Relaxed point defects in ZnIn2SnN4 (I-42m)

Each is one defect in a periodic cell, named by the atoms that it adds and removes. Nearby atoms may have rearranged, and its site needn't be the most stable one. Unless it was free, the lattice is the bulk crystal's, which may come from another functional.

N in place of one Sn atom (In16N33Sn7Zn8, charge +2, atomic moments summing to 0.7 μB), loosely relaxed in r2SCAN+rVV10:
64
Lattice="-9.7202 0 0 0 -9.7202 0 -4.8601 -4.8601 9.7635" pbc="T T T"
Zn -4.865 -4.857 0.024
Sn -2.412 -2.411 0.018
N -6.046 -8.537 1.091
N -1.216 -8.517 1.15
N -8.533 -6.036 1.083
N -3.646 -6.064 1.156
N -6.069 -3.637 1.16
N -1.169 -3.57 1.223
N -8.528 -1.213 1.153
N -3.574 -1.169 1.218
In -7.273 -9.736 2.405
In -9.735 -7.263 2.398
In -4.877 -7.299 2.409
In -7.302 -4.871 2.41
In -2.421 -4.844 2.427
In -4.844 -2.416 2.43
In -2.36 -9.667 2.556
In -9.675 -2.353 2.563
N -8.25 -8.245 3.524
N -6.105 -10.958 3.734
N -3.69 -8.519 3.74
N -10.957 -6.102 3.727
N -6.046 -6.044 3.705
N -8.52 -3.684 3.746
N -3.6 -3.599 3.732
N -10.68 -10.665 4.124
Zn -2.501 -7.27 4.75
Zn -7.259 -2.512 4.749
Sn -4.904 -9.733 4.889
Zn -7.244 -7.233 4.869
Sn -9.74 -4.901 4.889
Sn -4.837 -4.84 4.867
Zn -12.197 -12.191 4.979
N -10.071 -10.051 5.224
N -8.982 -10.667 5.787
N -10.675 -8.952 5.782
N -3.661 -10.949 6.027
N -6.128 -8.515 6.021
N -8.521 -6.121 6.028
N -3.626 -6.112 6.012
N -10.955 -3.659 6.024
N -6.107 -3.632 6.013
In -7.426 -9.689 7.237
In -9.693 -7.415 7.246
In -9.779 -12.176 7.319
In -4.9 -12.153 7.338
In -12.175 -9.776 7.322
In -4.888 -7.302 7.3
In -12.156 -4.899 7.338
In -7.302 -4.885 7.305
N -6.161 -10.892 8.544
N -13.379 -13.379 8.595
N -8.509 -13.352 8.562
N -10.923 -10.924 8.605
N -13.35 -8.504 8.56
N -8.513 -8.513 8.648
N -10.895 -6.158 8.55
N -6.07 -6.072 8.596
Zn -4.898 -9.675 9.733
Zn -9.681 -4.893 9.735
Sn -12.161 -12.16 9.751
Sn -7.31 -12.146 9.755
Sn -12.154 -7.303 9.76
Zn -4.873 -4.866 9.755

N in place of one Sn atom (In16N33Sn7Zn8, charge -2, atomic moments summing to 0.7 μB), loosely relaxed in r2SCAN+rVV10:
64
Lattice="-9.7202 0 0 0 -9.7202 0 -4.8601 -4.8601 9.7635" pbc="T T T"
Zn -9.713 -4.813 0.036
Sn -7.28 -2.443 0.002
Zn -9.727 -0.013 0.015
N -6.039 -8.566 1.069
N -8.514 -6.051 1.119
N -3.654 -6.054 1.147
N -3.632 -1.231 1.15
N -1.222 -8.52 1.169
N -6.066 -3.665 1.151
N -1.164 -3.536 1.238
N -8.507 -1.211 1.164
In -2.493 -9.677 2.435
In -4.924 -7.281 2.391
In -7.319 -4.86 2.446
In -2.403 -4.846 2.419
In -4.852 -2.451 2.436
In -7.288 -9.707 2.468
In -9.69 -7.324 2.462
In -9.719 -2.251 2.619
N -8.272 -8.295 3.592
N -6.07 -10.978 3.708
N -3.718 -8.499 3.709
N -10.958 -6.102 3.721
N -6.028 -6.016 3.719
N -8.532 -3.636 3.737
N -3.575 -3.601 3.734
N -10.966 -10.611 4.075
N -10.298 -9.627 4.763
Zn -2.497 -7.293 4.769
Sn -4.923 -9.729 4.882
Zn -7.25 -7.258 4.863
Sn -9.751 -4.861 4.877
Sn -4.791 -4.853 4.88
Zn -7.276 -2.448 4.911
Zn -2.483 -12.115 4.978
N -10.949 -8.873 5.693
N -6.074 -8.469 6.043
N -8.532 -6.091 6.014
N -3.578 -6.114 6.025
N -6.046 -3.709 6.04
N -10.963 -3.625 6.027
N -8.368 -11.067 6.07
N -3.756 -10.967 6.065
In -9.718 -7.481 7.131
In -9.674 -12.106 7.267
In -12.202 -9.794 7.298
In -7.315 -9.764 7.258
In -4.849 -7.283 7.318
In -12.116 -4.875 7.34
In -7.319 -4.879 7.312
In -4.934 -12.179 7.379
N -10.886 -6.202 8.51
N -13.372 -13.399 8.615
N -8.512 -13.392 8.619
N -10.937 -10.938 8.585
N -13.349 -8.509 8.589
N -8.508 -8.527 8.58
N -6.068 -6.07 8.604
N -6.063 -10.893 8.678
Zn -9.729 -9.721 9.733
Sn -7.281 -7.305 9.744
Zn -9.707 -4.921 9.696
Sn -12.151 -12.161 9.761
Sn -7.304 -12.151 9.759

N in place of one In atom (In15N33Sn8Zn8, charge +2), loosely relaxed in r2SCAN+rVV10:
64
Lattice="-9.7202 0 0 0 -9.7202 0 -4.8601 -4.8601 9.7635" pbc="T T T"
Zn -4.881 -4.881 0.045
Sn -7.283 -2.481 0.021
Sn -2.471 -2.437 0.036
Sn -2.311 -7.18 0.062
N -6.051 -8.507 1.129
N -3.604 -6.05 1.176
N -6.173 -3.769 1.217
N -1.229 -3.652 1.166
N -8.509 -1.239 1.152
N -3.651 -1.171 1.183
N -0.831 -8.294 1.417
N -8.81 -6.681 1.442
N -9.446 -7.739 2.036
In -7.264 -9.724 2.361
In -4.834 -7.28 2.419
In -2.396 -9.696 2.476
In -7.447 -5.029 2.502
In -2.372 -4.891 2.525
In -9.717 -2.461 2.453
In -4.912 -2.455 2.451
N -8.891 -8.31 3.124
N -10.967 -10.978 3.712
N -6.141 -10.897 3.725
N -3.633 -8.489 3.717
N -6.063 -6.096 3.715
N -8.535 -3.692 3.739
N -3.657 -3.613 3.734
N -10.977 -6.096 3.802
Sn -9.849 -9.639 4.779
Sn -4.867 -9.703 4.86
Zn -2.453 -7.234 4.871
Sn -9.785 -4.905 4.89
Sn -4.87 -4.832 4.873
Zn -12.154 -2.45 4.903
Zn -7.343 -2.427 4.851
Zn -7.163 -7.09 5.03
N -8.559 -10.84 5.927
N -3.653 -10.926 6.01
N -10.975 -8.467 6.031
N -6.108 -8.483 6.011
N -6.128 -3.622 6.004
N -8.508 -6.074 6.075
N -3.701 -6.074 6.057
N -10.914 -3.603 6.098
In -4.87 -12.154 7.262
In -9.693 -12.096 7.346
In -12.167 -9.733 7.31
In -7.345 -9.697 7.282
In -9.729 -7.302 7.342
In -4.885 -7.282 7.348
In -12.134 -4.895 7.293
In -7.296 -4.82 7.349
N -6.053 -10.899 8.547
N -13.42 -13.416 8.567
N -13.385 -8.541 8.632
N -8.539 -8.53 8.645
N -10.934 -6.085 8.647
N -8.422 -13.295 8.698
N -11 -10.936 8.674
N -6.106 -6.057 8.661
Zn -9.687 -14.569 9.747
Sn -12.181 -12.269 9.719
Zn -5.026 -9.607 9.656
Zn -14.494 -4.969 9.696

N in place of one In atom (In15N33Sn8Zn8, charge -2), loosely relaxed in r2SCAN+rVV10:
64
Lattice="-9.7202 0 0 0 -9.7202 0 -4.8601 -4.8601 9.7635" pbc="T T T"
Sn -7.289 -2.461 0.038
Sn -2.429 -2.409 0.013
Zn -4.866 -0.022 0.004
Sn -7.238 -7.135 0.158
N -6.015 -8.55 1.143
N -1.165 -8.383 1.056
N -3.642 -6.052 1.143
N -6.091 -3.698 1.181
N -1.232 -3.645 1.159
N -8.502 -1.208 1.155
N -3.622 -1.187 1.171
N -9.621 -6.394 1.399
N -10.077 -7.399 1.918
In -7.38 -5.124 2.348
In -2.362 -9.657 2.434
In -4.835 -7.307 2.441
In -9.692 -2.457 2.448
In -4.866 -2.446 2.441
In -7.307 -9.663 2.464
In -2.388 -4.907 2.488
N -6.067 -10.957 3.722
N -10.913 -10.927 3.703
N -3.613 -8.512 3.744
N -6.03 -6.093 3.749
N -8.466 -3.752 3.661
N -3.637 -3.629 3.73
N -8.367 -8.511 3.824
N -11.101 -6.052 3.896
Sn -9.683 -9.647 4.818
Sn -9.742 -4.938 4.843
Zn -7.288 -2.47 4.837
Sn -4.849 -9.741 4.874
Zn -7.26 -7.292 4.886
Sn -4.831 -4.861 4.893
Zn -12.121 -2.432 4.865
Zn -12.163 -7.286 4.952
N -8.515 -10.976 5.965
N -3.616 -10.95 6.031
N -10.914 -3.633 6.018
N -6.062 -3.635 6.035
N -10.944 -8.524 6.054
N -6.008 -8.489 6.051
N -8.477 -6.076 6.053
N -3.66 -6.05 6.135
In -7.34 -9.692 7.207
In -9.713 -12.153 7.282
In -4.827 -12.155 7.337
In -12.125 -9.756 7.343
In -9.728 -7.283 7.308
In -7.268 -4.859 7.32
In -4.841 -7.301 7.383
In -12.119 -4.802 7.358
N -6.151 -10.913 8.481
N -8.526 -13.398 8.595
N -10.848 -10.925 8.59
N -8.488 -8.487 8.596
N -10.945 -6.102 8.624
N -13.285 -13.272 8.681
N -13.381 -8.589 8.684
N -6.046 -6.044 8.652
Sn -7.348 -12.091 9.672
Zn -9.703 -9.693 9.748
Zn -5.048 -9.722 9.677
Zn -14.496 -14.534 9.754

N in place of one In atom (In15N33Sn8Zn8, charge +3, atomic moments summing to 0.7 μB), loosely relaxed in r2SCAN+rVV10:
64
Lattice="-9.7202 0 0 0 -9.7202 0 -4.8601 -4.8601 9.7635" pbc="T T T"
Sn -2.313 -7.19 0.043
Zn -4.881 -4.883 0.031
Sn -7.281 -2.477 0.021
Sn -2.465 -2.433 0.017
N -6.061 -8.508 1.132
N -1.214 -3.651 1.149
N -3.609 -6.068 1.162
N -6.162 -3.767 1.208
N -8.508 -1.231 1.152
N -3.644 -1.177 1.173
N -0.853 -8.273 1.435
N -8.829 -6.658 1.459
N -9.47 -7.718 2.057
In -7.272 -9.719 2.369
In -4.833 -7.294 2.415
In -2.43 -4.833 2.444
In -9.712 -2.453 2.439
In -4.913 -2.448 2.439
In -2.395 -9.715 2.469
In -7.415 -5.028 2.489
N -8.912 -8.293 3.143
N -10.963 -10.991 3.707
N -6.141 -10.905 3.719
N -3.628 -8.503 3.71
N -6.053 -6.103 3.713
N -8.525 -3.697 3.717
N -3.648 -3.616 3.732
N -11.116 -5.972 3.929
Sn -9.843 -9.667 4.786
Sn -4.867 -9.716 4.855
Zn -2.495 -7.31 4.912
Sn -4.87 -4.834 4.87
Zn -12.158 -2.441 4.902
Zn -7.332 -2.426 4.85
Zn -7.147 -7.101 5.026
Sn -9.707 -4.838 4.955
N -8.555 -10.858 5.932
N -3.649 -10.931 6.007
N -10.963 -8.479 6.028
N -6.099 -8.489 6.006
N -3.671 -6.07 6.041
N -6.124 -3.631 6
N -8.497 -6.091 6.075
N -10.926 -3.609 6.096
In -4.87 -12.155 7.259
In -12.167 -9.741 7.312
In -7.34 -9.7 7.276
In -9.732 -7.31 7.348
In -4.871 -7.291 7.335
In -12.138 -4.891 7.319
In -9.691 -12.096 7.36
In -7.28 -4.826 7.355
N -6.052 -10.904 8.542
N -13.426 -13.409 8.577
N -13.376 -8.537 8.627
N -8.533 -8.536 8.639
N -10.929 -6.084 8.648
N -6.087 -6.064 8.648
N -8.425 -13.309 8.693
N -11.004 -10.943 8.672
Zn -5.017 -9.612 9.635
Sn -12.188 -12.262 9.729
Zn -14.492 -4.972 9.693
Zn -9.69 -14.57 9.751

N in place of one In atom (In15N33Sn8Zn8, charge +1, atomic moments summing to 0.7 μB), loosely relaxed in r2SCAN+rVV10:
64
Lattice="-9.7202 0 0 0 -9.7202 0 -4.8601 -4.8601 9.7635" pbc="T T T"
Zn -4.881 -4.888 0.044
Sn -7.286 -2.479 0.025
Sn -2.461 -2.438 0.037
Sn -2.304 -7.206 0.089
N -6.052 -8.529 1.136
N -3.611 -6.05 1.177
N -6.171 -3.773 1.214
N -1.226 -3.656 1.172
N -8.503 -1.241 1.155
N -3.639 -1.17 1.18
N -0.78 -8.338 1.37
N -8.793 -6.657 1.432
N -9.464 -7.696 2.059
In -7.311 -9.692 2.404
In -4.846 -7.288 2.415
In -4.915 -2.446 2.442
In -2.38 -9.665 2.454
In -7.465 -5.038 2.486
In -2.381 -4.891 2.525
In -9.717 -2.45 2.455
N -8.899 -8.248 3.179
N -10.972 -10.962 3.706
N -6.138 -10.902 3.717
N -3.639 -8.49 3.717
N -6.072 -6.093 3.711
N -8.534 -3.689 3.739
N -3.663 -3.61 3.733
N -10.979 -6.1 3.794
Sn -9.837 -9.608 4.752
Zn -7.344 -2.422 4.849
Sn -4.87 -9.71 4.855
Zn -2.454 -7.24 4.867
Sn -9.782 -4.911 4.881
Sn -4.877 -4.833 4.871
Zn -12.153 -2.442 4.897
Zn -7.188 -7.107 5.004
N -8.564 -10.826 5.917
N -3.655 -10.926 6.013
N -10.976 -8.473 6.034
N -6.117 -8.486 6.003
N -6.131 -3.621 6.008
N -8.507 -6.075 6.076
N -3.704 -6.08 6.051
N -10.909 -3.607 6.085
In -4.866 -12.16 7.274
In -9.69 -12.096 7.338
In -12.161 -9.739 7.317
In -7.342 -9.707 7.286
In -9.728 -7.308 7.341
In -4.886 -7.29 7.347
In -12.129 -4.898 7.285
In -7.295 -4.825 7.354
N -13.398 -13.423 8.552
N -6.061 -10.912 8.559
N -13.391 -8.552 8.638
N -8.532 -8.532 8.646
N -10.932 -6.092 8.642
N -8.423 -13.295 8.696
N -10.989 -10.947 8.669
N -6.095 -6.058 8.661
Sn -12.186 -12.268 9.738
Zn -5.015 -9.639 9.683
Zn -14.494 -4.943 9.717
Zn -9.69 -14.571 9.754

N in place of one In atom (In15N33Sn8Zn8, charge -1, atomic moments summing to 0.7 μB), loosely relaxed in r2SCAN+rVV10:
64
Lattice="-9.7202 0 0 0 -9.7202 0 -4.8601 -4.8601 9.7635" pbc="T T T"
Zn -4.887 -4.871 0.041
Sn -7.294 -2.447 0.037
Zn -4.854 -0.022 0.029
Sn -2.442 -2.434 0.053
N -0.834 -8.176 1.108
N -8.894 -6.428 1.133
N -6.088 -8.56 1.157
N -3.628 -6.065 1.165
N -6.151 -3.733 1.209
N -1.222 -3.674 1.179
N -8.514 -1.217 1.166
N -3.588 -1.146 1.21
N -9.927 -7.108 1.724
In -2.28 -9.57 2.439
In -4.876 -7.304 2.415
In -7.463 -5.026 2.436
In -7.366 -9.675 2.506
In -2.354 -4.947 2.519
In -9.728 -2.437 2.464
In -4.873 -2.438 2.453
N -10.932 -10.907 3.72
N -6.093 -10.949 3.731
N -3.632 -8.494 3.704
N -6.113 -6.112 3.697
N -8.526 -3.692 3.723
N -3.651 -3.652 3.724
N -8.494 -8.475 3.779
N -11.051 -6.06 3.935
Sn -9.706 -9.656 4.865
Sn -4.857 -9.722 4.857
Zn -12.166 -7.315 4.923
Zn -7.33 -7.311 4.872
Sn -9.74 -4.916 4.904
Sn -4.888 -4.881 4.851
Zn -7.32 -2.442 4.867
Zn -2.422 -2.436 4.861
N -8.534 -10.958 6.042
N -3.636 -10.942 6.013
N -6.055 -8.494 6.033
N -3.715 -6.111 6.047
N -6.109 -3.655 6.01
N -10.966 -8.533 6.088
N -8.481 -6.085 6.087
N -10.917 -3.606 6.054
In -12.121 -4.917 7.236
In -4.864 -12.168 7.267
In -12.166 -9.757 7.35
In -7.325 -9.693 7.264
In -9.725 -7.308 7.334
In -7.278 -4.863 7.346
In -9.733 -12.141 7.357
In -4.886 -7.296 7.365
N -13.359 -13.436 8.492
N -6.076 -10.902 8.529
N -10.934 -6.091 8.633
N -8.487 -13.371 8.66
N -10.981 -10.962 8.692
N -13.382 -8.54 8.658
N -8.516 -8.521 8.651
N -6.074 -6.054 8.687
Sn -12.202 -12.283 9.74
Sn -7.285 -12.064 9.714
Zn -4.975 -9.671 9.693
Zn -14.486 -4.87 9.727

Zn in place of one N atom (In16N31Sn8Zn9, charge +1), loosely relaxed in r2SCAN+rVV10:
64
Lattice="-9.7202 0 0 0 -9.7202 0 -4.8601 -4.8601 9.7635" pbc="T T T"
Zn -4.857 -4.876 0.018
Sn -7.282 -2.443 0.011
Sn -2.425 -2.443 0.005
Zn -4.886 -0.031 0.061
N -8.463 -5.993 1.025
N -1.227 -8.542 1.081
N -3.655 -6.113 1.129
N -6.052 -3.652 1.148
N -1.199 -3.712 1.093
N -8.54 -1.217 1.111
N -6.16 -8.551 1.211
N -3.638 -1.222 1.153
In -9.685 -7.255 2.171
In -2.405 -9.734 2.433
In -4.859 -7.331 2.411
In -7.28 -4.868 2.413
In -2.434 -4.892 2.397
In -9.732 -2.48 2.357
In -4.852 -2.43 2.435
In -7.4 -9.769 2.512
N -10.981 -11.053 3.691
N -6.077 -10.945 3.734
N -3.634 -8.518 3.712
N -10.885 -6.074 3.745
N -6.029 -6.056 3.693
N -3.613 -3.653 3.699
N -8.459 -3.603 3.69
Zn -9.525 -7.425 4.66
Sn -9.535 -10.039 4.751
Sn -4.852 -9.732 4.866
Zn -2.503 -7.307 4.853
Sn -4.797 -4.853 4.866
Sn -9.75 -4.676 4.854
Zn -7.209 -2.483 4.883
Zn -2.476 -2.442 4.877
Zn -7.003 -7.086 5.036
N -10.753 -8.547 5.903
N -3.632 -10.93 6.026
N -6.081 -8.505 6.023
N -8.584 -6.103 5.97
N -3.617 -6.105 6.021
N -6.05 -3.695 6.032
N -8.419 -11.099 6.106
N -10.985 -3.598 6.061
In -4.85 -12.157 7.312
In -12.073 -9.733 7.255
In -7.296 -9.74 7.315
In -4.828 -7.303 7.331
In -12.152 -4.88 7.325
In -7.289 -4.868 7.329
In -9.719 -12.193 7.379
In -9.731 -7.321 7.452
N -13.29 -8.51 8.546
N -8.547 -13.457 8.634
N -13.366 -13.38 8.594
N -10.904 -10.923 8.604
N -6.069 -10.949 8.587
N -8.49 -8.545 8.632
N -10.941 -6.065 8.633
N -6.08 -6.105 8.58
Sn -12.131 -12.161 9.724
Sn -7.312 -12.174 9.71
Zn -4.846 -9.706 9.655
Zn -4.866 -4.881 9.704

Zn in place of one N atom (In16N31Sn8Zn9, charge +3), loosely relaxed in r2SCAN+rVV10:
64
Lattice="-9.7202 0 0 0 -9.7202 0 -4.8601 -4.8601 9.7635" pbc="T T T"
Zn -4.848 -4.874 0.021
Sn -2.411 -2.459 0.01
Sn -7.285 -2.439 0.021
Zn -4.862 -0.031 0.027
N -1.25 -8.563 1.066
N -3.641 -6.109 1.135
N -8.445 -6.033 1.062
N -6.053 -3.656 1.146
N -1.188 -3.717 1.119
N -8.537 -1.195 1.133
N -3.64 -1.231 1.135
N -6.093 -8.52 1.163
In -9.763 -7.237 2.108
In -7.295 -9.752 2.408
In -2.435 -9.736 2.415
In -4.844 -7.314 2.42
In -7.266 -4.864 2.421
In -2.423 -4.9 2.405
In -9.719 -2.475 2.363
In -4.849 -2.435 2.424
N -10.986 -11.04 3.671
N -6.087 -10.922 3.718
N -3.63 -8.522 3.711
N -10.814 -6.137 3.748
N -6.037 -6.066 3.702
N -3.606 -3.665 3.696
N -8.457 -3.606 3.688
Zn -9.521 -7.46 4.7
Sn -9.728 -9.993 4.866
Sn -4.844 -9.732 4.869
Zn -2.529 -7.316 4.871
Sn -4.813 -4.848 4.869
Sn -9.71 -4.693 4.865
Zn -7.224 -2.461 4.864
Zn -2.478 -2.453 4.874
Zn -6.974 -7.105 5.055
N -8.45 -11.034 6.045
N -3.626 -10.939 6.021
N -10.834 -8.506 5.972
N -6.058 -8.517 6.037
N -8.572 -6.136 5.968
N -3.625 -6.095 6.02
N -6.067 -3.678 6.02
N -10.97 -3.613 6.035
In -4.852 -12.161 7.309
In -12.125 -9.735 7.305
In -7.29 -9.732 7.312
In -4.82 -7.303 7.339
In -12.15 -4.878 7.318
In -7.269 -4.882 7.322
In -9.721 -12.185 7.352
In -9.727 -7.314 7.49
N -13.36 -13.378 8.594
N -8.537 -13.444 8.592
N -6.072 -10.954 8.584
N -10.892 -10.919 8.593
N -8.48 -8.553 8.635
N -13.318 -8.511 8.59
N -10.951 -6.057 8.64
N -6.073 -6.111 8.589
Sn -12.111 -12.164 9.705
Sn -7.326 -12.169 9.694
Zn -4.851 -9.722 9.681
Zn -4.859 -4.882 9.695

Zn in place of one N atom (In16N31Sn8Zn9, charge -1), loosely relaxed in r2SCAN+rVV10:
64
Lattice="-9.7202 0 0 0 -9.7202 0 -4.8601 -4.8601 9.7635" pbc="T T T"
Sn -2.399 -7.288 0.045
Zn -0.043 -4.864 0.021
N -5.953 -8.464 0.954
N -8.535 -6.066 1.14
N -3.644 -6.053 1.145
N -6.082 -3.663 1.094
N -8.525 -1.242 1.08
N -3.649 -1.229 1.133
N -1.17 -8.529 1.183
N -1.204 -3.637 1.159
In -7.171 -9.732 2.15
In -2.445 -9.727 2.432
In -4.887 -7.281 2.398
In -2.372 -4.906 2.431
In -7.333 -4.814 2.392
In -4.858 -2.471 2.394
In -9.574 -7.416 2.503
In -9.733 -2.388 2.45
N -11.004 -10.962 3.749
N -6.132 -10.987 3.67
N -3.681 -8.493 3.696
N -10.895 -6.164 3.723
N -5.985 -5.92 3.663
N -8.537 -3.642 3.72
N -3.565 -3.613 3.678
Zn -7.769 -8.703 4.321
Sn -4.9 -9.744 4.798
Zn -2.455 -12.144 4.9
Zn -2.462 -7.303 4.865
Sn -9.782 -4.835 4.866
Sn -4.762 -4.753 4.869
Zn -7.341 -2.443 4.875
Sn -9.877 -9.758 5.015
Zn -7.01 -6.646 5.121
N -6.256 -8.495 5.876
N -3.722 -10.942 6.003
N -3.673 -6.09 6.01
N -6.087 -3.632 6.001
N -8.566 -11.068 6.097
N -11.118 -8.495 6.123
N -8.549 -5.995 6.086
N -11.001 -3.656 6.051
In -4.901 -12.145 7.327
In -7.362 -9.779 7.317
In -9.755 -7.33 7.295
In -4.913 -7.313 7.276
In -12.188 -4.89 7.339
In -9.768 -12.223 7.396
In -12.262 -9.76 7.351
In -7.268 -4.787 7.377
N -13.401 -13.369 8.599
N -10.965 -10.911 8.593
N -6.087 -10.917 8.613
N -13.468 -8.52 8.597
N -8.523 -8.514 8.594
N -10.94 -6.093 8.592
N -6.085 -6.089 8.589
N -8.477 -13.371 8.659
Sn -12.178 -12.127 9.733
Zn -9.721 -9.738 9.737
Sn -12.176 -7.335 9.701
Zn -9.67 -4.918 9.698
Zn -4.883 -4.872 9.739
Sn -7.293 -7.314 9.753

Zn in place of one N atom (In16N31Sn8Zn9, charge +2, atomic moments summing to 0.7 μB), loosely relaxed in r2SCAN+rVV10:
64
Lattice="-9.7202 0 0 0 -9.7202 0 -4.8601 -4.8601 9.7635" pbc="T T T"
Zn -4.855 -4.874 0.02
Sn -2.418 -2.45 0.008
Sn -7.284 -2.44 0.016
Zn -4.874 -0.032 0.043
N -8.454 -6.01 1.042
N -1.238 -8.551 1.074
N -3.65 -6.111 1.132
N -6.054 -3.653 1.149
N -1.194 -3.712 1.107
N -8.539 -1.205 1.122
N -3.639 -1.226 1.145
N -6.129 -8.536 1.186
In -9.713 -7.255 2.145
In -2.417 -9.734 2.425
In -4.854 -7.324 2.415
In -7.274 -4.867 2.418
In -2.429 -4.897 2.4
In -9.726 -2.476 2.361
In -4.852 -2.431 2.43
In -7.354 -9.753 2.461
N -10.983 -11.047 3.683
N -6.086 -10.929 3.724
N -3.632 -8.52 3.711
N -10.85 -6.105 3.746
N -6.034 -6.063 3.7
N -3.609 -3.659 3.697
N -8.459 -3.605 3.69
Zn -9.527 -7.443 4.678
Sn -9.618 -10.012 4.801
Sn -4.849 -9.731 4.867
Zn -2.516 -7.31 4.859
Sn -4.805 -4.851 4.866
Sn -9.731 -4.686 4.86
Zn -7.217 -2.472 4.873
Zn -2.477 -2.447 4.875
Zn -6.987 -7.095 5.052
N -10.788 -8.532 5.933
N -3.631 -10.935 6.023
N -6.068 -8.512 6.033
N -8.576 -6.122 5.967
N -3.62 -6.1 6.019
N -6.059 -3.686 6.024
N -10.978 -3.606 6.048
N -8.432 -11.071 6.08
In -4.852 -12.159 7.311
In -12.099 -9.731 7.276
In -7.293 -9.737 7.317
In -4.823 -7.302 7.336
In -12.15 -4.879 7.321
In -7.279 -4.874 7.326
In -9.72 -12.19 7.368
In -9.729 -7.32 7.469
N -8.541 -13.451 8.614
N -13.363 -13.379 8.593
N -6.07 -10.952 8.588
N -10.9 -10.92 8.597
N -13.303 -8.51 8.568
N -8.486 -8.549 8.634
N -10.945 -6.063 8.635
N -6.077 -6.109 8.583
Sn -12.122 -12.161 9.714
Sn -7.319 -12.172 9.704
Zn -4.848 -9.713 9.669
Zn -4.864 -4.88 9.699

Zn in place of one Sn atom (In16N32Sn7Zn9, charge -2), loosely relaxed in r2SCAN+rVV10:
64
Lattice="-9.7202 0 0 0 -9.7202 0 -4.8601 -4.8601 9.7635" pbc="T T T"
Zn -9.727 -9.719 0.017
Zn -4.865 -9.718 -0.001
Sn -7.294 -7.288 0
Sn -2.435 -7.287 0
Sn -7.293 -2.429 0
Sn -2.434 -2.429 0.001
N -8.526 -6.076 1.149
N -3.659 -6.064 1.148
N -6.07 -3.653 1.15
N -3.646 -1.196 1.149
N -6.082 -8.521 1.151
N -1.22 -8.504 1.157
N -1.202 -3.642 1.151
N -8.51 -1.214 1.153
In -4.869 -7.297 2.438
In -7.302 -4.866 2.437
In -2.426 -4.854 2.438
In -4.858 -2.421 2.437
In -7.339 -9.7 2.493
In -2.389 -9.741 2.494
In -9.703 -7.334 2.493
In -9.743 -2.384 2.494
N -6.072 -10.942 3.725
N -3.65 -8.495 3.728
N -10.945 -6.07 3.727
N -6.079 -6.076 3.729
N -8.497 -3.648 3.726
N -3.648 -3.645 3.729
N -10.938 -10.937 3.769
N -8.508 -8.507 3.767
Zn -12.129 -12.12 4.859
Zn -7.326 -12.115 4.901
Zn -9.727 -9.718 4.876
Sn -4.865 -9.717 4.883
Zn -12.12 -7.317 4.902
Zn -7.328 -7.316 4.861
Sn -9.724 -4.857 4.883
Sn -4.865 -4.859 4.884
N -8.516 -10.928 5.991
N -3.654 -10.944 6.038
N -10.935 -8.508 5.994
N -6.077 -8.49 6.034
N -8.497 -6.069 6.036
N -3.645 -6.078 6.035
N -10.952 -3.647 6.035
N -6.085 -3.637 6.031
In -9.706 -12.102 7.267
In -4.872 -12.141 7.327
In -12.11 -9.698 7.268
In -7.34 -9.737 7.265
In -9.744 -7.334 7.267
In -4.858 -7.298 7.326
In -12.146 -4.865 7.327
In -7.303 -4.85 7.327
N -13.377 -13.373 8.613
N -8.527 -13.357 8.611
N -10.941 -10.935 8.606
N -6.085 -10.916 8.61
N -13.364 -8.521 8.613
N -8.507 -8.502 8.605
N -10.921 -6.079 8.612
N -6.072 -6.067 8.613
Zn -9.724 -9.716 9.743
Zn -4.866 -9.718 9.762

Zn in place of one Sn atom (In16N32Sn7Zn9, charge -1, atomic moments summing to 0.8 μB), relaxed in r2SCAN+rVV10:
64
Lattice="-9.7202 0 0 0 -9.7202 0 -4.8601 -4.8601 9.7635" pbc="T T T"
Zn -4.864 -9.716 -0.001
Zn -0.007 -9.717 0.009
Sn -7.295 -7.289 -0.001
Sn -2.436 -7.286 -0.001
Zn -0.007 -4.859 0
Sn -2.434 -2.428 0
N -3.66 -6.063 1.15
N -8.512 -1.211 1.148
N -6.081 -8.519 1.153
N -1.218 -8.506 1.152
N -8.528 -6.079 1.152
N -6.07 -3.653 1.151
N -1.204 -3.642 1.154
N -3.644 -1.195 1.152
In -4.866 -7.297 2.439
In -7.303 -4.862 2.435
In -2.425 -4.858 2.439
In -4.861 -2.419 2.435
In -7.33 -9.711 2.479
In -2.398 -9.727 2.483
In -9.716 -7.326 2.483
In -9.732 -2.394 2.48
N -6.075 -10.942 3.727
N -3.648 -8.494 3.731
N -10.946 -6.073 3.73
N -6.09 -6.086 3.732
N -8.497 -3.646 3.727
N -3.639 -3.635 3.732
N -10.924 -10.924 3.76
N -8.521 -8.522 3.76
Zn -12.124 -12.115 4.872
Zn -7.325 -12.114 4.898
Zn -9.726 -9.72 4.909
Sn -4.864 -9.718 4.88
Zn -12.122 -7.317 4.903
Zn -7.33 -7.322 4.874
Sn -9.723 -4.856 4.88
Sn -4.865 -4.859 4.889
N -8.518 -10.925 5.987
N -3.644 -10.943 6.033
N -10.932 -8.513 5.99
N -6.085 -8.494 6.029
N -8.5 -6.078 6.033
N -3.643 -6.079 6.032
N -10.948 -3.637 6.029
N -6.088 -3.635 6.028
In -9.706 -12.103 7.278
In -4.87 -12.141 7.326
In -12.112 -9.698 7.28
In -7.339 -9.737 7.277
In -9.745 -7.333 7.278
In -4.86 -7.297 7.326
In -12.145 -4.862 7.325
In -7.303 -4.852 7.326
N -13.376 -13.371 8.61
N -8.525 -13.359 8.61
N -10.938 -10.933 8.609
N -6.083 -10.918 8.609
N -13.367 -8.522 8.612
N -8.509 -8.504 8.608
N -10.92 -6.077 8.611
N -6.073 -6.067 8.609
Zn -9.725 -9.716 9.748
Sn -12.153 -7.29 9.76
